Relaxed structures from a DFT study of these cases:
- the Σ11 (113)[1-10] symmetric tilt grain boundary in fcc Ir; pulled along its normal at 0 K with the lateral lattice held, 22-site bicrystal 2.7 Å across at its narrowest with boundaries 13 Å apart
- a perfect crystal of fcc Ir; pulled normal to (113) at 0 K with the lateral lattice held and no shear, in its smallest cell

They can include metastable forms, forms that only their symmetry keeps from distorting, and reference structures, such as a clean host or a free molecule. Many lattices were held, and may come from another functional. Learned potentials proposed many of the starting structures, and made any amorphous part.

A periodic cell (22 Ir atoms), relaxed in r2SCAN with the lattice held, which leaves a tensile stress of 0.4 GPa along z:
22
Lattice="2.7242 0 0 1.3621 4.5177 0 0 0 25.8156" pbc="T T T"
Ir 0.678 2.234 0.005
Ir 2.043 0.203 1.299
Ir 2.043 2.676 2.351
Ir 0.681 0.621 3.568
Ir 3.405 3.076 4.711
Ir 2.044 1.028 5.882
Ir 2.043 3.491 7.036
Ir 0.682 1.443 8.207
Ir 3.406 3.897 9.35
Ir 2.044 1.842 10.566
Ir 2.044 4.314 11.618
Ir 3.408 2.283 12.913
Ir 2.043 4.314 14.207
Ir 2.043 1.841 15.259
Ir 3.405 3.895 16.476
Ir 0.68 1.44 17.619
Ir 2.041 3.489 18.79
Ir 2.042 1.026 19.944
Ir 3.403 3.074 21.115
Ir 0.678 0.62 22.258
Ir 2.041 2.675 23.474
Ir 2.041 0.202 24.526

A periodic cell (22 Ir atoms), relaxed in r2SCAN with the lattice held, which leaves a tensile stress of 17.5 GPa along z:
22
Lattice="2.7242 0 0 1.3621 4.5177 0 0 0 26.5901" pbc="T T T"
Ir 0.673 2.233 0.008
Ir 2.037 0.218 1.344
Ir 2.037 2.686 2.427
Ir 0.675 0.621 3.681
Ir 3.4 3.077 4.861
Ir 2.039 1.025 6.057
Ir 2.039 3.481 7.255
Ir 0.678 1.429 8.451
Ir 3.403 3.885 9.63
Ir 2.041 1.82 10.885
Ir 2.041 4.289 11.968
Ir 3.405 2.272 13.302
Ir 2.041 4.287 14.639
Ir 2.041 1.819 15.721
Ir 3.403 3.884 16.975
Ir 0.678 1.429 18.155
Ir 2.039 3.481 19.352
Ir 2.039 1.024 20.549
Ir 3.4 3.077 21.746
Ir 0.675 0.621 22.926
Ir 2.038 2.686 24.18
Ir 2.037 0.218 25.263

A periodic cell (22 Ir atoms), relaxed in r2SCAN with the lattice held, which leaves a tensile stress of 30.0 GPa along z:
22
Lattice="2.7242 0 0 1.3621 4.5177 0 0 0 27.3645" pbc="T T T"
Ir 0.677 2.222 0.008
Ir 2.04 0.238 1.391
Ir 2.04 2.702 2.497
Ir 0.677 0.628 3.794
Ir 3.401 3.088 5.009
Ir 2.039 1.033 6.227
Ir 2.039 3.483 7.47
Ir 0.677 1.427 8.688
Ir 3.401 3.888 9.903
Ir 2.039 1.813 11.2
Ir 2.04 4.277 12.307
Ir 3.404 2.293 13.69
Ir 2.041 4.277 15.074
Ir 2.041 1.813 16.181
Ir 3.404 3.888 17.476
Ir 0.68 1.427 18.691
Ir 2.041 3.482 19.91
Ir 2.042 1.032 21.152
Ir 3.403 3.087 22.37
Ir 0.679 0.627 23.585
Ir 2.041 2.702 24.882
Ir 2.041 0.239 25.988

A periodic cell (22 Ir atoms), relaxed in r2SCAN with the lattice held, which leaves a tensile stress of 34.7 GPa along z:
22
Lattice="2.7242 0 0 1.3621 4.5177 0 0 0 27.7518" pbc="T T T"
Ir 0.68 2.202 0.014
Ir 2.043 0.239 1.421
Ir 2.043 2.7 2.533
Ir 0.68 0.623 3.856
Ir 3.404 3.086 5.086
Ir 2.042 1.03 6.311
Ir 2.042 3.479 7.579
Ir 0.681 1.422 8.803
Ir 3.406 3.887 10.036
Ir 2.043 1.811 11.356
Ir 2.044 4.27 12.466
Ir 3.407 2.317 13.889
Ir 2.045 4.28 15.297
Ir 2.044 1.819 16.409
Ir 3.407 3.896 17.732
Ir 0.683 1.432 18.962
Ir 2.045 3.488 20.188
Ir 2.044 1.04 21.455
Ir 3.406 3.096 22.678
Ir 0.681 0.632 23.912
Ir 2.044 2.708 25.232
Ir 2.043 0.249 26.342

A periodic cell (22 Ir atoms), relaxed in r2SCAN with the lattice held, which leaves a tensile stress of 36.6 GPa along z:
22
Lattice="2.7242 0 0 1.3621 4.5177 0 0 0 27.9454" pbc="T T T"
Ir 0.683 2.193 0.02
Ir 2.046 0.246 1.442
Ir 2.046 2.705 2.549
Ir 0.683 0.629 3.891
Ir 3.407 3.095 5.129
Ir 2.046 1.038 6.352
Ir 2.047 3.488 7.638
Ir 0.686 1.431 8.862
Ir 3.41 3.898 10.101
Ir 2.048 1.822 11.438
Ir 2.049 4.278 12.545
Ir 3.414 2.343 13.986
Ir 2.051 4.286 15.414
Ir 2.051 1.828 16.526
Ir 3.414 3.906 17.862
Ir 0.69 1.44 19.098
Ir 2.051 3.497 20.327
Ir 2.05 1.049 21.607
Ir 3.411 3.107 22.829
Ir 0.687 0.64 24.074
Ir 2.049 2.717 25.409
Ir 2.048 0.263 26.514

A periodic cell (22 Ir atoms), relaxed in PBEsol with the lattice held, which leaves a tensile stress of 0.5 GPa along z:
22
Lattice="2.7109 0 0 1.3555 4.4956 0 0 0 25.6894" pbc="T T T"
Ir 2.025 0.198 1.28
Ir 2.026 2.658 2.332
Ir 0.67 0.615 3.537
Ir 3.381 3.058 4.677
Ir 2.027 1.02 5.843
Ir 2.026 3.471 6.99
Ir 0.672 1.433 8.156
Ir 3.383 3.876 9.295
Ir 2.028 1.833 10.5
Ir 2.028 4.293 11.553
Ir 3.386 2.264 12.838
Ir 2.028 4.292 14.125
Ir 2.027 1.832 15.177
Ir 3.383 3.876 16.382
Ir 0.672 1.433 17.521
Ir 2.026 3.471 18.688
Ir 2.027 1.02 19.834
Ir 3.381 3.058 21.001
Ir 0.67 0.615 22.14
Ir 2.025 2.658 23.345
Ir 2.025 0.199 24.397
Ir 3.378 2.227 25.683

A periodic cell (22 Ir atoms), relaxed in PBEsol with the lattice held, which leaves a tensile stress of 18.1 GPa along z:
22
Lattice="2.7109 0 0 1.3555 4.4956 0 0 0 26.46" pbc="T T T"
Ir 2.015 0.224 1.319
Ir 2.016 2.679 2.404
Ir 0.66 0.626 3.643
Ir 3.372 3.069 4.821
Ir 2.018 1.025 6.014
Ir 2.017 3.47 7.201
Ir 0.663 1.426 8.394
Ir 3.374 3.869 9.572
Ir 2.019 1.815 10.811
Ir 2.019 4.271 11.897
Ir 3.376 2.254 13.222
Ir 2.019 4.271 14.549
Ir 2.019 1.816 15.634
Ir 3.374 3.869 16.874
Ir 0.663 1.426 18.051
Ir 2.017 3.47 19.244
Ir 2.017 1.025 20.431
Ir 3.372 3.068 21.624
Ir 0.66 0.626 22.802
Ir 2.016 2.679 24.041
Ir 2.015 0.223 25.127
Ir 3.37 2.242 26.452

A periodic cell (22 Ir atoms), relaxed in PBEsol with the lattice held, which leaves a tensile stress of 31.2 GPa along z:
22
Lattice="2.7109 0 0 1.3555 4.4956 0 0 0 27.2307" pbc="T T T"
Ir 2.017 0.239 1.365
Ir 2.018 2.69 2.482
Ir 0.662 0.629 3.756
Ir 3.374 3.075 4.97
Ir 2.018 1.028 6.189
Ir 2.019 3.468 7.415
Ir 0.664 1.421 8.634
Ir 3.375 3.867 9.848
Ir 2.019 1.806 11.121
Ir 2.019 4.257 12.238
Ir 3.375 2.266 13.611
Ir 2.018 4.258 14.98
Ir 2.018 1.807 16.097
Ir 3.373 3.868 17.371
Ir 0.662 1.422 18.586
Ir 2.016 3.469 19.804
Ir 2.016 1.029 21.031
Ir 3.371 3.076 22.25
Ir 0.66 0.63 23.463
Ir 2.016 2.691 24.738
Ir 2.016 0.239 25.854
Ir 3.371 2.232 27.225

A periodic cell (22 Ir atoms), relaxed in PBEsol with the lattice held, which leaves a tensile stress of 40.1 GPa along z:
22
Lattice="2.7109 0 0 1.3555 4.4956 0 0 0 28.0014" pbc="T T T"
Ir 2.013 0.25 1.426
Ir 2.013 2.693 2.566
Ir 0.657 0.626 3.871
Ir 3.367 3.079 5.12
Ir 2.012 1.03 6.359
Ir 2.014 3.466 7.624
Ir 0.659 1.417 8.864
Ir 3.369 3.87 10.11
Ir 2.014 1.803 11.422
Ir 2.014 4.247 12.558
Ir 3.371 2.307 13.99
Ir 2.015 4.243 15.427
Ir 2.014 1.8 16.562
Ir 3.37 3.866 17.873
Ir 0.659 1.413 19.122
Ir 2.014 3.461 20.358
Ir 2.013 1.024 21.625
Ir 3.368 3.071 22.867
Ir 0.657 0.62 24.11
Ir 2.013 2.685 25.421
Ir 2.013 0.24 26.561
Ir 3.368 2.183 27.984

A periodic cell (22 Ir atoms), relaxed in RPBE with the lattice held, which leaves a tensile stress of 0.4 GPa along z:
22
Lattice="2.7493 0 0 1.3746 4.5591 0 0 0 26.0526" pbc="T T T"
Ir 3.427 2.255 0.001
Ir 2.055 0.202 1.308
Ir 2.055 2.697 2.371
Ir 0.68 0.624 3.596
Ir 3.43 3.103 4.751
Ir 2.057 1.036 5.932
Ir 2.056 3.522 7.097
Ir 0.683 1.456 8.278
Ir 3.432 3.933 9.433
Ir 2.058 1.86 10.658
Ir 2.058 4.356 11.722
Ir 3.435 2.302 13.027
Ir 2.058 4.354 14.334
Ir 2.058 1.859 15.397
Ir 3.432 3.932 16.622
Ir 0.682 1.454 17.777
Ir 2.056 3.52 18.959
Ir 2.057 1.035 20.123
Ir 3.43 3.101 21.304
Ir 0.68 0.623 22.46
Ir 2.055 2.696 23.685
Ir 2.055 0.201 24.748

A periodic cell (22 Ir atoms), relaxed in RPBE with the lattice held, which leaves a tensile stress of 15.6 GPa along z:
22
Lattice="2.7493 0 0 1.3746 4.5591 0 0 0 26.8342" pbc="T T T"
Ir 3.426 2.262 0.003
Ir 2.053 0.222 1.35
Ir 2.053 2.714 2.446
Ir 0.678 0.631 3.707
Ir 3.428 3.109 4.901
Ir 2.054 1.037 6.109
Ir 2.054 3.517 7.315
Ir 0.68 1.446 8.523
Ir 3.43 3.924 9.716
Ir 2.055 1.841 10.978
Ir 2.055 4.332 12.073
Ir 3.431 2.293 13.42
Ir 2.055 4.331 14.768
Ir 2.055 1.84 15.863
Ir 3.429 3.923 17.125
Ir 0.68 1.445 18.318
Ir 2.053 3.516 19.526
Ir 2.054 1.037 20.732
Ir 3.428 3.108 21.94
Ir 0.678 0.63 23.133
Ir 2.053 2.713 24.395
Ir 2.053 0.222 25.49

A periodic cell (22 Ir atoms), relaxed in RPBE with the lattice held, which leaves a tensile stress of 26.6 GPa along z:
22
Lattice="2.7493 0 0 1.3746 4.5591 0 0 0 27.6158" pbc="T T T"
Ir 2.054 0.229 1.391
Ir 2.055 2.716 2.511
Ir 0.68 0.624 3.815
Ir 3.429 3.107 5.044
Ir 2.055 1.033 6.272
Ir 2.056 3.508 7.525
Ir 0.682 1.434 8.754
Ir 3.431 3.917 9.983
Ir 2.056 1.825 11.287
Ir 2.057 4.312 12.408
Ir 3.432 2.304 13.802
Ir 2.057 4.311 15.2
Ir 2.056 1.825 16.321
Ir 3.431 3.917 17.622
Ir 0.682 1.434 18.852
Ir 2.056 3.508 20.082
Ir 2.056 1.035 21.332
Ir 3.429 3.109 22.562
Ir 0.68 0.626 23.792
Ir 2.055 2.718 25.094
Ir 2.054 0.232 26.214
Ir 0.679 2.238 27.613

A periodic cell (22 Ir atoms), relaxed in RPBE with the lattice held, which leaves a tensile stress of 33.6 GPa along z:
22
Lattice="2.7493 0 0 1.3746 4.5591 0 0 0 28.3974" pbc="T T T"
Ir 2.052 0.249 1.475
Ir 2.052 2.723 2.593
Ir 0.678 0.628 3.946
Ir 3.426 3.121 5.21
Ir 2.052 1.043 6.446
Ir 2.053 3.514 7.745
Ir 0.68 1.437 8.989
Ir 3.428 3.929 10.245
Ir 2.053 1.832 11.596
Ir 2.054 4.309 12.722
Ir 3.43 2.372 14.187
Ir 2.053 4.296 15.67
Ir 2.054 1.822 16.796
Ir 3.428 3.918 18.143
Ir 0.679 1.426 19.402
Ir 2.053 3.502 20.644
Ir 2.053 1.032 21.943
Ir 3.426 3.109 23.181
Ir 0.678 0.617 24.442
Ir 2.053 2.712 25.797
Ir 2.052 0.236 26.917
Ir 0.676 2.172 28.384

A periodic cell (1 Ir atom), relaxed in r2SCAN with the lattice held, which leaves a tensile stress of 0.1 GPa along z:
1
Lattice="-1.3621 0.4107 2.3232 1.3621 0.4107 2.3232 0 2.4642 1.1616" pbc="T T T"
Ir 0 0 0

A periodic cell (1 Ir atom), relaxed in r2SCAN with the lattice held, which leaves a tensile stress of 17.9 GPa along z:
1
Lattice="-1.3621 0.4107 2.3929 1.3621 0.4107 2.3929 0 2.4642 1.1965" pbc="T T T"
Ir 0 0 0

A periodic cell (1 Ir atom), relaxed in r2SCAN with the lattice held, which leaves a tensile stress of 31.2 GPa along z:
1
Lattice="-1.3621 0.4107 2.4626 1.3621 0.4107 2.4626 0 2.4642 1.2313" pbc="T T T"
Ir 0 0 0

A periodic cell (1 Ir atom), relaxed in r2SCAN with the lattice held, which leaves a tensile stress of 40.8 GPa along z:
1
Lattice="-1.3621 0.4107 2.5323 1.3621 0.4107 2.5323 0 2.4642 1.2662" pbc="T T T"
Ir 0 0 0

A periodic cell (1 Ir atom), relaxed in r2SCAN with the lattice held, which leaves a tensile stress of 47.2 GPa along z:
1
Lattice="-1.3621 0.4107 2.602 1.3621 0.4107 2.602 0 2.4642 1.301" pbc="T T T"
Ir 0 0 0

A periodic cell (1 Ir atom), relaxed in r2SCAN with the lattice held, which leaves a tensile stress of 50.7 GPa along z:
1
Lattice="-1.3621 0.4107 2.6717 1.3621 0.4107 2.6717 0 2.4642 1.3359" pbc="T T T"
Ir 0 0 0

A periodic cell (1 Ir atom), relaxed in r2SCAN with the lattice held, which leaves a tensile stress of 51.6 GPa along z:
1
Lattice="-1.3621 0.4107 2.8111 1.3621 0.4107 2.8111 0 2.4642 1.4056" pbc="T T T"
Ir 0 0 0

A periodic cell (1 Ir atom), relaxed in r2SCAN with the lattice held, which leaves a tensile stress of 50.6 GPa along z:
1
Lattice="-1.3621 0.4107 2.8808 1.3621 0.4107 2.8808 0 2.4642 1.4404" pbc="T T T"
Ir 0 0 0

A periodic cell (1 Ir atom), relaxed in r2SCAN with the lattice held, which leaves a tensile stress of 49.1 GPa along z:
1
Lattice="-1.3621 0.4107 2.9505 1.3621 0.4107 2.9505 0 2.4642 1.4753" pbc="T T T"
Ir 0 0 0

A periodic cell (1 Ir atom), relaxed in r2SCAN with the lattice held, which leaves a tensile stress of 51.9 GPa along z:
1
Lattice="-1.3621 0.4107 2.7589 1.3621 0.4107 2.7589 0 2.4642 1.3794" pbc="T T T"
Ir 0 0 0

A periodic cell (1 Ir atom), relaxed in PBEsol with the lattice held, which leaves a tensile stress of 0.2 GPa along z:
1
Lattice="-1.3555 0.4087 2.3119 1.3555 0.4087 2.3119 0 2.4521 1.1559" pbc="T T T"
Ir 0 0 0

A periodic cell (1 Ir atom), relaxed in PBEsol with the lattice held, which leaves a tensile stress of 18.6 GPa along z:
1
Lattice="-1.3555 0.4087 2.3812 1.3555 0.4087 2.3812 0 2.4521 1.1906" pbc="T T T"
Ir 0 0 0

A periodic cell (1 Ir atom), relaxed in PBEsol with the lattice held, which leaves a tensile stress of 32.2 GPa along z:
1
Lattice="-1.3555 0.4087 2.4506 1.3555 0.4087 2.4506 0 2.4521 1.2253" pbc="T T T"
Ir 0 0 0

A periodic cell (1 Ir atom), relaxed in PBEsol with the lattice held, which leaves a tensile stress of 42.1 GPa along z:
1
Lattice="-1.3555 0.4087 2.52 1.3555 0.4087 2.52 0 2.4521 1.26" pbc="T T T"
Ir 0 0 0

A periodic cell (1 Ir atom), relaxed in PBEsol with the lattice held, which leaves a tensile stress of 48.7 GPa along z:
1
Lattice="-1.3555 0.4087 2.5893 1.3555 0.4087 2.5893 0 2.4521 1.2947" pbc="T T T"
Ir 0 0 0

A periodic cell (1 Ir atom), relaxed in PBEsol with the lattice held, which leaves a tensile stress of 52.4 GPa along z:
1
Lattice="-1.3555 0.4087 2.6587 1.3555 0.4087 2.6587 0 2.4521 1.3293" pbc="T T T"
Ir 0 0 0

A periodic cell (1 Ir atom), relaxed in PBEsol with the lattice held, which leaves a tensile stress of 53.7 GPa along z:
1
Lattice="-1.3555 0.4087 2.728 1.3555 0.4087 2.728 0 2.4521 1.364" pbc="T T T"
Ir 0 0 0

A periodic cell (1 Ir atom), relaxed in PBEsol with the lattice held, which leaves a tensile stress of 53.6 GPa along z:
1
Lattice="-1.3555 0.4087 2.7974 1.3555 0.4087 2.7974 0 2.4521 1.3987" pbc="T T T"
Ir 0 0 0

A periodic cell (1 Ir atom), relaxed in PBEsol with the lattice held, which leaves a tensile stress of 52.9 GPa along z:
1
Lattice="-1.3555 0.4087 2.8667 1.3555 0.4087 2.8667 0 2.4521 1.4334" pbc="T T T"
Ir 0 0 0

A periodic cell (1 Ir atom), relaxed in PBEsol with the lattice held, which leaves a tensile stress of 51.7 GPa along z:
1
Lattice="-1.3555 0.4087 2.9361 1.3555 0.4087 2.9361 0 2.4521 1.468" pbc="T T T"
Ir 0 0 0

A periodic cell (1 Ir atom), relaxed in PBEsol with the lattice held, which leaves a tensile stress of 53.8 GPa along z:
1
Lattice="-1.3555 0.4087 2.7627 1.3555 0.4087 2.7627 0 2.4521 1.3814" pbc="T T T"
Ir 0 0 0

A periodic cell (1 Ir atom), relaxed in PBEsol with the lattice held, which leaves a tensile stress of 53.7 GPa along z:
1
Lattice="-1.3555 0.4087 2.78 1.3555 0.4087 2.78 0 2.4521 1.39" pbc="T T T"
Ir 0 0 0

A periodic cell (1 Ir atom), relaxed in RPBE with the lattice held, which leaves a tensile stress of 0.2 GPa along z:
1
Lattice="-1.3746 0.4145 2.3446 1.3746 0.4145 2.3446 0 2.4868 1.1723" pbc="T T T"
Ir 0 0 0

A periodic cell (1 Ir atom), relaxed in RPBE with the lattice held, which leaves a tensile stress of 16.0 GPa along z:
1
Lattice="-1.3746 0.4145 2.4149 1.3746 0.4145 2.4149 0 2.4868 1.2075" pbc="T T T"
Ir 0 0 0

A periodic cell (1 Ir atom), relaxed in RPBE with the lattice held, which leaves a tensile stress of 27.7 GPa along z:
1
Lattice="-1.3746 0.4145 2.4853 1.3746 0.4145 2.4853 0 2.4868 1.2426" pbc="T T T"
Ir 0 0 0

A periodic cell (1 Ir atom), relaxed in RPBE with the lattice held, which leaves a tensile stress of 36.0 GPa along z:
1
Lattice="-1.3746 0.4145 2.5556 1.3746 0.4145 2.5556 0 2.4868 1.2778" pbc="T T T"
Ir 0 0 0

A periodic cell (1 Ir atom), relaxed in RPBE with the lattice held, which leaves a tensile stress of 41.5 GPa along z:
1
Lattice="-1.3746 0.4145 2.6259 1.3746 0.4145 2.6259 0 2.4868 1.313" pbc="T T T"
Ir 0 0 0

A periodic cell (1 Ir atom), relaxed in RPBE with the lattice held, which leaves a tensile stress of 44.4 GPa along z:
1
Lattice="-1.3746 0.4145 2.6963 1.3746 0.4145 2.6963 0 2.4868 1.3481" pbc="T T T"
Ir 0 0 0

A periodic cell (1 Ir atom), relaxed in RPBE with the lattice held, which leaves a tensile stress of 45.0 GPa along z:
1
Lattice="-1.3746 0.4145 2.8369 1.3746 0.4145 2.8369 0 2.4868 1.4185" pbc="T T T"
Ir 0 0 0

A periodic cell (1 Ir atom), relaxed in RPBE with the lattice held, which leaves a tensile stress of 44.2 GPa along z:
1
Lattice="-1.3746 0.4145 2.9073 1.3746 0.4145 2.9073 0 2.4868 1.4536" pbc="T T T"
Ir 0 0 0

A periodic cell (1 Ir atom), relaxed in RPBE with the lattice held, which leaves a tensile stress of 43.0 GPa along z:
1
Lattice="-1.3746 0.4145 2.9776 1.3746 0.4145 2.9776 0 2.4868 1.4888" pbc="T T T"
Ir 0 0 0

A periodic cell (1 Ir atom), relaxed in RPBE with the lattice held, which leaves a tensile stress of 45.3 GPa along z:
1
Lattice="-1.3746 0.4145 2.7842 1.3746 0.4145 2.7842 0 2.4868 1.3921" pbc="T T T"
Ir 0 0 0
